Relaxed structures: Fm-3m LiI(100) on P-4m2 AlInAs2(001) [zincblende (100)]

2 cells of LiI(100) on 2 of AlInAs2(001), with [010] along [110]; the film is strained by −1.9% and −1.9% in the plane and +1.6% along its normal. The learned potential PET-MAD placed the film on the substrate, for up to three pairs of terminations. DFT then relaxed up to 6 Å on each side of the interface, with the rest of the substrate held and the rest of the film rigid, and the same atoms of each slab alone.

The interface (8 Al, 16 As, 14 I, 8 In and 14 Li atoms), relaxed in r2SCAN+rVV10:
60
Lattice="4.1398 4.1398 0 -4.1398 4.1398 0 0 0 56" pbc="T T F"
In -0.003 0.006 7.119
As 0 2.473 7.318
As 0.002 5.818 7.319
Al -2.069 6.206 8.746
Al 2.068 6.207 8.748
As -2.086 4.137 10.121
As 2.087 4.136 10.12
In 0 0 11.717
In 0 4.14 11.717
As 0 2.07 13.318
As 0 6.21 13.318
Al -2.07 2.07 14.666
Al 2.07 2.07 14.666
As -2.07 4.14 16.015
As 2.07 4.14 16.015
In 0 0 17.616
In 0 4.14 17.616
As 0 2.07 19.216
As 0 6.21 19.216
Al -2.07 2.07 20.565
Al 2.07 2.07 20.565
As -2.07 4.14 21.913
As 2.07 4.14 21.913
In 0 0 23.514
In 0 4.14 23.514
As -0.002 2.087 25.106
As -0.002 6.193 25.106
Al 2.067 2.07 26.465
Al 2.067 6.209 26.465
As -2.453 4.14 27.861
As 2.444 4.14 27.865
In -0.004 4.138 28.352
Li -2.327 4.142 30.609
Li 2.308 4.142 30.619
I -0.008 2.151 30.872
I -0.008 6.129 30.871
I -2.114 4.141 33.83
I 2.091 4.14 33.829
Li -0.013 2.12 33.867
Li -0.012 6.16 33.866
I -0.011 2.072 36.851
Li -2.081 4.141 36.851
Li 2.059 4.141 36.851
I -0.011 6.211 36.851
Li -0.011 2.072 39.882
I -2.081 4.141 39.882
I 2.059 4.141 39.882
Li -0.011 6.211 39.882
I -0.011 2.072 42.914
Li -2.081 4.141 42.914
Li 2.059 4.141 42.914
I -0.011 6.211 42.914
I -2.087 4.138 45.864
I 2.053 4.138 45.864
Li -0.014 2.073 46.036
Li -0.014 6.213 46.036
Li -2.071 4.142 48.675
Li 2.068 4.142 48.675
I 0 2.068 48.97
I 0 6.208 48.97

The strained slab of Fm-3m LiI(100) alone (14 I and 14 Li atoms), relaxed in r2SCAN+rVV10:
28
Lattice="4.1398 4.1398 0 -4.1398 4.1398 0 0 0 32" pbc="T T F"
I -0.002 2.062 6.9
I -0.01 6.213 6.9
Li -2.08 4.139 7.215
Li 2.063 4.147 7.216
Li -0.01 2.074 9.838
Li -0.01 6.217 9.837
I -2.077 4.143 10.019
I 2.057 4.141 10.019
I -0.012 2.074 12.98
Li -2.082 4.143 12.98
Li 2.058 4.143 12.98
I -0.012 6.213 12.98
Li -0.012 2.074 16.012
I -2.082 4.143 16.012
I 2.058 4.143 16.012
Li -0.012 6.213 16.012
I -0.012 2.074 19.044
Li -2.082 4.143 19.044
Li 2.058 4.143 19.044
I -0.012 6.213 19.044
I -2.088 4.139 21.994
I 2.052 4.139 21.994
Li -0.015 2.075 22.166
Li -0.015 6.215 22.166
Li -2.072 4.144 24.805
Li 2.068 4.144 24.805
I -0.001 2.07 25.1
I -0.001 6.21 25.1
